Relaxed surfaces of Mn12Fe17 (I-43m)

Miller indices refer to the conventional cell with roughly a = 8.6 Å. A slab's termination, or an adsorbate's site, needn't be the most stable one. Unless it was free, the lattice is the bulk crystal's, which may come from another functional.

A (110) slab with H added as an adsorbate (34 Fe, 1 H and 24 Mn atoms, net moment 61 μB), relaxed in RPBE with the first 29 atoms held:
59
Lattice="7.5485 0 0 -2.5161 7.1168 0 0 0 25.2705" pbc="T T F"
Mn 3.198 2.176 5.746
Mn 0.985 3.74 5.746
Fe 6.599 2.103 5.857
Fe -0.217 6.922 5.857
Fe 4.914 0.277 6.276
Fe -1.377 4.725 6.276
Fe 3.372 4.769 6.252
Fe 4.839 6.844 6.622
Mn 1.176 1.663 7.032
Mn 4.867 2.858 7.143
Mn 1.072 5.542 7.143
Fe 3.456 0.983 8.25
Fe -0.225 3.586 8.25
Fe 6.316 1.267 8.33
Fe 2.529 3.577 8.292
Mn 4.834 4.911 8.346
Mn 3.019 6.195 8.346
Fe -0.911 6.377 8.33
Mn 1.123 1.589 9.333
Mn 4.832 2.875 9.486
Mn 1.1 5.514 9.486
Fe 4.861 6.875 10.1
Fe 4.85 0.379 10.304
Fe -1.26 4.699 10.304
Fe 3.429 4.849 10.532
Mn 3.01 2.244 10.559
Mn 1.113 3.585 10.559
Fe 6.678 2.167 10.716
Fe -0.183 7.018 10.716
Fe 4.851 3.458 12.05
Fe 1.643 5.726 12.05
Mn 6.142 0.028 12.209
Fe 0.912 1.29 12.245
Mn -2.021 5.801 12.209
Fe 3.769 1.14 12.47
Fe -0.182 3.934 12.47
Fe 2.343 3.313 12.669
Mn 6.133 1.959 13.285
Mn -0.197 6.435 13.285
Mn 3.638 5.145 13.424
Mn 2.319 1.348 14.439
Mn 0.498 2.636 14.439
Fe 4.122 2.821 14.431
Fe 1.286 4.827 14.431
Fe 0.015 0.022 14.463
Fe 4.818 0.028 14.526
Fe -1.579 4.552 14.526
Mn 6.107 1.99 15.63
Mn -0.159 6.421 15.63
Mn 3.689 5.218 15.712
Fe 2.339 3.308 16.145
Fe 0.88 1.245 16.546
Fe 3.671 1.18 16.491
Fe -0.111 3.855 16.491
Fe 4.823 3.396 16.892
Fe 1.594 5.679 16.892
Mn 6.039 0.179 16.973
Mn -1.844 5.754 16.973
H 0.099 0.14 17.833

A (110) slab with H added as an adsorbate (34 Fe, 1 H and 24 Mn atoms, net moment 60.2 μB), relaxed in RPBE with the first 29 atoms held:
59
Lattice="7.5485 0 0 -2.5161 7.1168 0 0 0 25.2705" pbc="T T F"
Mn 3.198 2.176 5.746
Mn 0.985 3.74 5.746
Fe 6.599 2.103 5.857
Fe -0.217 6.922 5.857
Fe 4.914 0.277 6.276
Fe -1.377 4.725 6.276
Fe 3.372 4.769 6.252
Fe 4.839 6.844 6.622
Mn 1.176 1.663 7.032
Mn 4.867 2.858 7.143
Mn 1.072 5.542 7.143
Fe 3.456 0.983 8.25
Fe -0.225 3.586 8.25
Fe 6.316 1.267 8.33
Fe 2.529 3.577 8.292
Mn 4.834 4.911 8.346
Mn 3.019 6.195 8.346
Fe -0.911 6.377 8.33
Mn 1.123 1.589 9.333
Mn 4.832 2.875 9.486
Mn 1.1 5.514 9.486
Fe 4.861 6.875 10.1
Fe 4.85 0.379 10.304
Fe -1.26 4.699 10.304
Fe 3.429 4.849 10.532
Mn 3.01 2.244 10.559
Mn 1.113 3.585 10.559
Fe 6.678 2.167 10.716
Fe -0.183 7.018 10.716
Fe 1.646 5.727 12.047
Fe 4.85 3.46 12.056
Mn 6.145 0.031 12.212
Fe 0.912 1.291 12.24
Mn -2.02 5.802 12.214
Fe 3.77 1.141 12.475
Fe -0.184 3.933 12.469
Fe 2.347 3.316 12.658
Mn 6.127 1.959 13.289
Mn -0.197 6.432 13.286
Mn 3.643 5.15 13.436
Mn 2.309 1.361 14.43
Mn 0.503 2.636 14.432
Fe 4.096 2.835 14.449
Fe 1.296 4.807 14.426
Fe 0.006 0.015 14.488
Fe 4.806 0.016 14.531
Fe -1.574 4.536 14.538
Mn 6.102 1.974 15.622
Mn -0.167 6.413 15.621
Mn 3.689 5.21 15.749
Fe 2.315 3.272 16.227
Fe 0.856 1.192 16.514
Fe 3.649 1.168 16.495
Fe -0.116 3.827 16.526
Fe 4.839 3.355 16.915
Fe 1.574 5.697 16.869
Mn 6.006 0.19 17.041
Mn -1.849 5.732 17.024
H 1.32 4.083 17.532

A (110) slab with H added as an adsorbate (34 Fe, 1 H and 24 Mn atoms, net moment 59.5 μB), relaxed in RPBE with the first 29 atoms held:
59
Lattice="7.5485 0 0 -2.5161 7.1168 0 0 0 25.2705" pbc="T T F"
Mn 3.198 2.176 5.746
Mn 0.985 3.74 5.746
Fe 6.599 2.103 5.857
Fe -0.217 6.922 5.857
Fe 4.914 0.277 6.276
Fe -1.377 4.725 6.276
Fe 3.372 4.769 6.252
Fe 4.839 6.844 6.622
Mn 1.176 1.663 7.032
Mn 4.867 2.858 7.143
Mn 1.072 5.542 7.143
Fe 3.456 0.983 8.25
Fe -0.225 3.586 8.25
Fe 6.316 1.267 8.33
Fe 2.529 3.577 8.292
Mn 4.834 4.911 8.346
Mn 3.019 6.195 8.346
Fe -0.911 6.377 8.33
Mn 1.123 1.589 9.333
Mn 4.832 2.875 9.486
Mn 1.1 5.514 9.486
Fe 4.861 6.875 10.1
Fe 4.85 0.379 10.304
Fe -1.26 4.699 10.304
Fe 3.429 4.849 10.532
Mn 3.01 2.244 10.559
Mn 1.113 3.585 10.559
Fe 6.678 2.167 10.716
Fe -0.183 7.018 10.716
Fe 4.849 3.46 12.059
Fe 1.647 5.725 12.055
Mn 6.147 0.022 12.207
Fe 0.912 1.294 12.235
Mn -2.027 5.802 12.211
Fe 3.771 1.14 12.463
Fe -0.177 3.94 12.464
Fe 2.35 3.317 12.676
Mn 6.138 1.958 13.271
Mn -0.208 6.435 13.277
Mn 3.638 5.14 13.452
Mn 2.32 1.354 14.42
Mn 0.512 2.645 14.42
Fe 4.133 2.802 14.443
Fe 1.272 4.84 14.439
Fe -0.004 0.016 14.488
Fe 4.822 0.034 14.503
Fe -1.579 4.536 14.517
Mn 6.114 1.993 15.606
Mn -0.203 6.414 15.61
Mn 3.709 5.203 15.751
Fe 2.337 3.291 16.133
Fe 3.656 1.145 16.496
Fe 0.859 1.209 16.493
Fe -0.106 3.843 16.492
Fe 1.588 5.711 16.775
Fe 4.833 3.348 16.913
Mn 6.054 0.212 17.036
Mn -1.842 5.723 17.038
H 4.288 0.004 17.757

A (110) slab with CH3 added as an adsorbate (1 C, 34 Fe, 3 H and 24 Mn atoms, net moment 61.6 μB), relaxed in RPBE with the first 29 atoms held:
62
Lattice="7.5485 0 0 -2.5161 7.1168 0 0 0 25.2705" pbc="T T F"
Mn 3.198 2.176 5.746
Mn 0.985 3.74 5.746
Fe 6.599 2.103 5.857
Fe -0.217 6.922 5.857
Fe 4.914 0.277 6.276
Fe -1.377 4.725 6.276
Fe 3.372 4.769 6.252
Fe 4.839 6.844 6.622
Mn 1.176 1.663 7.032
Mn 4.867 2.858 7.143
Mn 1.072 5.542 7.143
Fe 3.456 0.983 8.25
Fe -0.225 3.586 8.25
Fe 6.316 1.267 8.33
Fe 2.529 3.577 8.292
Mn 4.834 4.911 8.346
Mn 3.019 6.195 8.346
Fe -0.911 6.377 8.33
Mn 1.123 1.589 9.333
Mn 4.832 2.875 9.486
Mn 1.1 5.514 9.486
Fe 4.861 6.875 10.1
Fe 4.85 0.379 10.304
Fe -1.26 4.699 10.304
Fe 3.429 4.849 10.532
Mn 3.01 2.244 10.559
Mn 1.113 3.585 10.559
Fe 6.678 2.167 10.716
Fe -0.183 7.018 10.716
Fe 4.853 3.459 12.047
Fe 1.644 5.728 12.047
Mn 6.145 0.031 12.21
Mn -2.019 5.804 12.21
Fe 0.913 1.291 12.25
Fe 3.768 1.142 12.468
Fe -0.178 3.933 12.468
Fe 2.343 3.313 12.673
Mn 6.134 1.963 13.289
Mn -0.193 6.436 13.289
Mn 3.638 5.144 13.416
Mn 2.323 1.346 14.446
Mn 0.496 2.638 14.446
Fe 4.122 2.823 14.426
Fe 1.288 4.827 14.426
Fe 0.019 0.026 14.474
Fe 4.816 0.027 14.515
Fe -1.579 4.549 14.514
Mn 6.101 1.983 15.634
Mn -0.164 6.411 15.633
Mn 3.689 5.214 15.694
Fe 2.332 3.297 16.148
Fe 3.693 1.179 16.49
Fe -0.118 3.875 16.491
Fe 0.878 1.241 16.55
Mn 6.079 0.151 16.919
Fe 4.83 3.423 16.856
Fe 1.619 5.696 16.854
Mn -1.884 5.78 16.917
C 0.106 0.141 18.47
H 0.737 1.026 18.713
H 6.697 0.31 19.014
H -1.933 6.406 19.009

A (110) slab with CH3 added as an adsorbate (1 C, 34 Fe, 3 H and 24 Mn atoms, net moment 59.8 μB), relaxed in RPBE with the first 29 atoms held:
62
Lattice="7.5485 0 0 -2.5161 7.1168 0 0 0 25.2705" pbc="T T F"
Mn 3.198 2.176 5.746
Mn 0.985 3.74 5.746
Fe 6.599 2.103 5.857
Fe -0.217 6.922 5.857
Fe 4.914 0.277 6.276
Fe -1.377 4.725 6.276
Fe 3.372 4.769 6.252
Fe 4.839 6.844 6.622
Mn 1.176 1.663 7.032
Mn 4.867 2.858 7.143
Mn 1.072 5.542 7.143
Fe 3.456 0.983 8.25
Fe -0.225 3.586 8.25
Fe 6.316 1.267 8.33
Fe 2.529 3.577 8.292
Mn 4.834 4.911 8.346
Mn 3.019 6.195 8.346
Fe -0.911 6.377 8.33
Mn 1.123 1.589 9.333
Mn 4.832 2.875 9.486
Mn 1.1 5.514 9.486
Fe 4.861 6.875 10.1
Fe 4.85 0.379 10.304
Fe -1.26 4.699 10.304
Fe 3.429 4.849 10.532
Mn 3.01 2.244 10.559
Mn 1.113 3.585 10.559
Fe 6.678 2.167 10.716
Fe -0.183 7.018 10.716
Fe 4.852 3.458 12.052
Fe 1.645 5.728 12.053
Mn 6.147 0.03 12.209
Fe 0.914 1.29 12.241
Mn -2.026 5.803 12.207
Fe 3.767 1.141 12.465
Fe -0.178 3.941 12.465
Fe 2.346 3.316 12.678
Mn 6.137 1.963 13.277
Mn -0.207 6.438 13.284
Mn 3.641 5.137 13.43
Mn 2.321 1.353 14.434
Mn 0.506 2.643 14.42
Fe 4.131 2.804 14.431
Fe 1.271 4.837 14.434
Fe -0.005 0.015 14.493
Fe 4.807 0.03 14.494
Fe -1.581 4.544 14.508
Mn 6.109 1.972 15.619
Mn -0.183 6.412 15.622
Mn 3.68 5.203 15.715
Fe 2.33 3.284 16.129
Fe 0.848 1.217 16.511
Fe 3.669 1.164 16.518
Fe -0.103 3.848 16.484
Fe 4.834 3.402 16.844
Fe 1.606 5.72 16.795
Mn 6.042 0.158 16.919
Mn -1.858 5.743 16.99
C 1.938 7.06 18.435
H 3.772 0.776 18.715
H 1.493 6.144 18.893
H 5.393 0.12 19.01

A (110) slab (34 Fe and 24 Mn atoms, net moment 60.8 μB), relaxed in RPBE with the first 29 atoms held:
58
Lattice="7.5485 0 0 -2.5161 7.1168 0 0 0 25.2705" pbc="T T F"
Mn 3.198 2.176 5.746
Mn 0.985 3.74 5.746
Fe 6.599 2.103 5.857
Fe -0.217 6.922 5.857
Fe 4.914 0.277 6.276
Fe -1.377 4.725 6.276
Fe 3.372 4.769 6.252
Fe 4.839 6.844 6.622
Mn 1.176 1.663 7.032
Mn 4.867 2.858 7.143
Mn 1.072 5.542 7.143
Fe 3.456 0.983 8.25
Fe -0.225 3.586 8.25
Fe 6.316 1.267 8.33
Fe 2.529 3.577 8.292
Mn 4.834 4.911 8.346
Mn 3.019 6.195 8.346
Fe -0.911 6.377 8.33
Mn 1.123 1.589 9.333
Mn 4.832 2.875 9.486
Mn 1.1 5.514 9.486
Fe 4.861 6.875 10.1
Fe 4.85 0.379 10.304
Fe -1.26 4.699 10.304
Fe 3.429 4.849 10.532
Mn 3.01 2.244 10.559
Mn 1.113 3.585 10.559
Fe 6.678 2.167 10.716
Fe -0.183 7.018 10.716
Fe 4.851 3.463 12.055
Fe 1.649 5.728 12.055
Mn 6.147 0.029 12.215
Fe 0.916 1.295 12.235
Mn -2.021 5.805 12.215
Fe 3.776 1.143 12.466
Fe -0.18 3.94 12.466
Fe 2.349 3.32 12.673
Mn 6.139 1.962 13.283
Mn -0.196 6.441 13.283
Mn 3.643 5.151 13.444
Mn 2.323 1.36 14.42
Mn 0.509 2.643 14.42
Fe 4.13 2.822 14.438
Fe 1.285 4.834 14.438
Fe 0.019 0.026 14.484
Fe 4.813 0.035 14.525
Fe -1.57 4.548 14.524
Mn 6.114 1.99 15.627
Mn -0.162 6.427 15.626
Mn 3.699 5.229 15.741
Fe 2.33 3.294 16.135
Fe 0.864 1.221 16.521
Fe 3.662 1.175 16.495
Fe -0.111 3.844 16.496
Fe 4.822 3.372 16.91
Fe 1.574 5.671 16.907
Mn 6.026 0.192 17.029
Mn -1.828 5.743 17.027

A (110) slab (34 Fe and 24 Mn atoms, net moment 91.2 μB), relaxed in r2SCAN with the first 22 atoms held:
58
Lattice="7.7347 0 0 2.6034 7.3328 0 0 0 25.7353" pbc="T T F"
Mn 3.684 5.764 10.848
Mn 3.706 1.654 10.872
Mn 7.53 4.358 10.947
Fe 7.531 0.359 11.488
Fe 7.573 6.908 11.731
Fe 1.398 2.494 11.759
Mn 3.724 3.7 11.971
Fe 6.085 2.375 12.072
Mn 5.655 5.066 12.065
Fe 2.353 0.163 12.208
Fe 9.373 5.17 12.266
Fe 4.164 1.579 13.469
Fe 7.491 3.89 13.501
Mn 6.25 0.072 13.672
Mn 8.211 1.461 13.672
Fe 3.465 6.048 13.724
Fe 2.38 3.381 14.02
Fe 6.507 6.25 13.974
Fe 4.893 4.003 14.255
Mn 2.313 0.778 14.778
Mn 8.795 5.439 14.838
Mn 6.267 2.095 14.881
Mn 3.553 3.578 6.999
Mn 5.84 5.144 7.025
Fe 9.392 5.44 7.24
Fe 2.137 0.24 7.266
Fe 6.008 2.414 7.611
Fe 1.23 2.485 7.642
Fe 7.602 7.101 7.638
Fe 7.477 0.371 8.089
Mn 3.636 1.731 8.457
Mn 7.544 4.441 8.457
Mn 3.82 5.589 8.493
Fe 6.186 6.394 9.648
Fe 1.63 0.726 9.691
Fe 2.243 3.705 9.663
Fe 5.196 3.691 9.684
Fe 9.07 6.03 9.691
Mn 5.661 1.014 9.774
Mn 7.561 2.362 9.765
Fe 4.775 0.065 16.045
Fe 3.848 2.394 16.038
Fe 6.766 4.477 15.993
Mn 3.098 4.738 15.999
Mn 4.971 6.075 15.958
Fe 7.732 0.101 16.067
Fe 1.032 2.798 16.112
Mn 6.277 2.065 17.177
Mn 8.842 5.399 17.229
Mn 2.394 0.755 17.322
Fe 4.92 4.099 17.62
Fe 2.499 3.388 18.078
Fe 6.38 6.125 18.131
Fe 3.505 6.075 18.174
Fe 7.443 3.819 18.275
Mn 6.184 0.036 18.513
Fe 4.209 1.727 18.568
Mn 0.674 1.44 18.764

A (100) slab (51 Fe and 36 Mn atoms, net moment 135.7 μB), relaxed in r2SCAN with the first 32 atoms held:
87
Lattice="8.9499 0 0 -0.0865 8.9621 0 0 0 27.3518" pbc="T T F"
Fe 8.85 8.953 11.261
Fe 3.11 5.788 11.615
Fe 5.731 3.186 11.65
Mn 6.42 0.784 12.126
Mn 8.122 2.504 12.129
Mn 0.667 6.435 12.125
Mn 2.414 8.217 12.09
Fe 4.104 1.274 12.541
Fe 7.641 4.827 12.508
Fe 1.189 4.105 12.56
Fe 4.747 7.677 12.576
Fe 1.624 1.666 12.975
Fe 7.18 7.274 12.96
Mn 3.591 3.658 13.248
Mn 5.204 5.227 13.244
Mn 8.134 0.763 13.732
Mn 0.764 8.108 13.794
Fe 2.802 6.125 14.121
Fe 6.062 2.804 14.173
Fe 3.192 8.603 14.513
Fe 5.734 0.358 14.554
Fe 8.556 3.177 14.551
Fe 0.299 5.667 14.551
Mn 3.606 1.957 14.945
Mn 6.914 5.312 14.918
Mn 1.957 3.642 14.972
Mn 5.256 6.99 15.015
Fe 1.175 1.215 15.398
Fe 7.702 7.736 15.418
Fe 4.415 4.466 15.736
Fe 7.625 1.301 16.091
Fe 1.21 7.662 16.126
Mn 6.918 4.043 7.248
Mn 1.891 4.825 7.159
Mn 4.022 6.972 7.164
Fe 7.486 1.458 7.337
Mn 4.91 1.992 7.256
Fe 1.482 7.384 7.439
Fe 3.254 0.224 8.235
Fe 0.185 3.222 8.204
Fe 5.571 8.737 8.225
Fe 8.658 5.649 8.333
Mn 8.002 8.047 8.416
Mn 0.81 0.766 8.567
Fe 2.693 2.711 8.626
Fe 6.073 6.195 8.648
Mn 3.512 5.348 9.053
Mn 5.249 3.638 9.168
Fe 7.357 1.588 9.726
Fe 1.516 7.333 9.794
Fe 7.634 4.093 9.947
Fe 4.83 1.236 9.997
Fe 1.229 4.835 10.089
Fe 4.037 7.652 10.052
Mn 2.472 0.839 10.509
Mn 0.815 2.481 10.529
Mn 8.027 6.446 10.535
Mn 6.405 8.115 10.486
Fe 3.269 3.316 10.912
Fe 5.562 5.655 10.907
Mn 5.201 1.979 16.55
Mn 6.905 3.731 16.538
Mn 1.909 5.247 16.582
Mn 3.595 6.94 16.585
Fe 3.25 0.314 16.96
Fe 0.275 3.138 17.086
Fe 8.544 5.758 17.06
Fe 5.664 8.592 17.078
Fe 2.754 2.766 17.476
Fe 6.044 6.125 17.485
Mn 0.864 0.79 17.801
Mn 8.005 8.101 17.768
Mn 3.582 5.269 18.305
Fe 7.266 1.707 18.441
Mn 5.277 3.589 18.449
Fe 1.512 7.258 18.525
Fe 4.753 1.152 18.823
Fe 7.704 4.207 18.806
Fe 1.202 4.733 18.893
Fe 4.108 7.673 18.9
Mn 2.51 0.639 19.669
Mn 6.381 8.378 19.715
Mn 0.454 2.518 19.804
Fe 3.074 3.254 19.811
Fe 5.558 5.789 19.81
Mn 8.259 6.359 19.877
Fe -0.004 8.849 19.954

A (211) slab (51 Fe and 36 Mn atoms, net moment 135.9 μB), relaxed in r2SCAN with the first 34 atoms held:
87
Lattice="7.7812 0 0 -0.0243 12.6047 0 0 0 24.9268" pbc="T T F"
Mn 5.617 2.353 10.449
Fe 1.649 2.503 10.375
Fe 1.61 10.066 10.373
Mn 5.623 10.246 10.467
Mn 3.048 6.283 10.8
Fe 6.84 6.308 11.06
Mn 7.485 1.243 11.151
Mn 7.495 11.352 11.173
Fe 4.964 4.63 11.516
Fe 4.9 8.008 11.532
Fe 7.496 8.819 11.644
Fe 7.511 3.806 11.68
Fe 2.303 0.033 11.807
Mn 3.71 10.281 11.844
Fe 5.101 12.599 11.798
Mn 3.743 2.377 11.885
Fe 2.361 4.306 12.29
Fe 2.372 8.295 12.274
Fe 0.922 6.273 12.833
Fe 1.326 2.068 12.971
Fe 1.338 10.55 12.998
Mn 7.571 0.005 13.175
Fe 6.095 2.338 13.208
Fe 3.799 6.309 13.155
Fe 6.077 10.232 13.192
Mn 6.245 5.138 13.432
Mn 6.274 7.388 13.405
Mn 3.703 1.206 13.858
Mn 3.68 11.39 13.855
Fe 4.198 3.763 14.033
Fe 4.213 8.805 14.035
Mn 0.429 3.943 14.127
Mn 0.399 8.654 14.109
Mn 5.612 12.584 14.46
Mn 7.701 0.044 7.151
Mn 4.86 4.768 7.378
Mn 4.792 7.917 7.387
Fe 3.892 0.028 7.529
Mn 1.011 4.2 7.686
Mn 1.047 8.427 7.728
Fe 2.327 1.966 7.981
Fe 5.143 2.144 8.043
Fe 2.326 10.699 7.969
Fe 5.182 10.534 8.08
Fe 2.559 6.305 8.327
Fe 7.49 6.312 8.412
Fe 7.668 10.522 8.742
Fe 7.652 2.128 8.77
Fe 6.079 12.592 9.235
Fe 1.259 0.018 9.346
Fe 6.492 4.29 9.315
Mn 4.96 6.327 9.35
Fe 6.508 8.36 9.274
Fe 3.521 3.822 9.399
Fe 3.477 8.754 9.441
Mn 3.663 1.087 9.792
Mn 3.635 11.441 9.8
Mn 1.139 4.959 10.096
Mn 1.133 7.613 10.114
Fe 1.664 0.012 14.75
Mn 2.321 5.019 14.919
Mn 2.309 7.54 14.885
Fe 0.129 6.276 15.235
Fe 2.248 10.091 15.188
Fe 7.516 1.689 15.298
Fe 7.543 10.969 15.326
Fe 2.334 2.417 15.462
Fe 4.603 6.301 15.511
Mn 6.273 4.109 15.572
Fe 4.974 2.017 15.773
Mn 6.246 8.413 15.779
Fe 4.963 10.535 15.817
Fe 3.566 12.511 16.21
Fe 3.898 4.027 16.612
Fe 0.856 3.831 16.743
Fe 0.805 8.637 16.715
Fe 3.332 8.903 16.824
Fe 6.152 0.042 16.943
Mn 2.278 6.363 17.091
Mn 1.119 1.017 17.31
Mn 6.713 5.903 17.303
Fe 6.614 2.494 17.433
Mn 1.542 11.074 17.383
Fe 6.775 10.283 17.465
Mn 3.787 1.68 17.95
Mn 5.285 8.257 18.129
Mn 4.3 11.037 18.215
